Crystal record: W2SeSO8 (Cm)

W2SeSO8 was derived from TeSO4 (Ima2; itself a constructed crystal) by replacing 50% of the S by Se in an ordered pattern, then replacing Te by W.

How was it computed?
We optimised the atoms and lattice with plane-wave r2SCAN in our DFT code, keeping the symmetry. For comparison we relaxed it with the hybrid HSE06 (our DFT code) and PBEsol (our DFT code).

Computing times, on virtual CPUs of a shared Intel Xeon server
Method | k-points | One run
r2SCAN (our DFT code) | 7×5×5 | 2.5 min on 2 CPUs
PBEsol (our DFT code) | 7×5×5 | 2.2 min on 1 CPU
r2SCAN (our DFT code, second run) | 7×5×5 | 2.6 min on 1 CPU
TASK (VASP) | 7×5×5 | not given
HSE06 (our DFT code) | 4×3×3 | 3.1 min on 1 CPU
HISS (our DFT code) | 4×3×3 | 3.3 min on 1 CPU
One run is the wall time to compute the 12-atom cell from scratch, at fixed geometry with those k-points, plus any analysis of its bands, orbitals and charges, which differs between methods. Semilocal runs correct the energies, forces and stresses of HSE06 (our DFT code) and HISS (our DFT code) for a coarse k-mesh, and a single run's time leaves them out.

An atom moved by 1.4 Å as the cell relaxed, so its bonds may not be those that it was built with. The cell's proportions changed by 29% as it relaxed. Spin-orbit coupling is left out of the properties listed below, though the crystal holds W. The formation energy's elemental references include the S8 molecule. The HSE06 k-mesh is coarse, which can put its gap about 0.05 eV off. The density of states is a broadened average over interpolated bands, and can be 20% or more from the value at the Fermi level itself.

Where are the atoms?
The crystal is monoclinic (Cm). Its primitive cell in POSCAR format:
W2SeSO8
1.0
0.5772 -4.0387 0
0 0 6.3527
-6.0281 -1.3146 -3.1764
O Se S W
8 1 1 2
Direct
0.3773 0.9206 0.3413
0.7111 0.0777 0.6553
0.2036 0.2431 0.9861
0.974 0.7479 0.9958
0.8537 0.5935 0.2919
0.195 0.4025 0.6728
0.8537 0.1984 0.2919
0.195 0.7703 0.6728
0.146 0.3787 0.2574
0.2683 0.6669 0.8339
0.8798 0.9222 0.3444
0.2076 0.0781 0.6562

What does the calculation predict?
Property | r2SCAN | HSE06 | PBEsol
Band gap (eV) | 0.16 | 0.88 | 0.00
Formation energy (eV/atom) | −1.423 | −1.296 | −1.398
Volume per atom (Å³) | 13.29 | 13.29 | 13.14
Density of states within 0.4 eV of E_F (states/eV per atom) | n/a | n/a | 0.24

The hybrid HISS in our DFT code disagrees on the band gap, giving 1.37 eV.

What is known of its stability?
At 0 K, r2SCAN finds no imaginary vibration at the zone centre, though the machine-learned potential PET-OMAD-S finds almost no stiffness against one strain.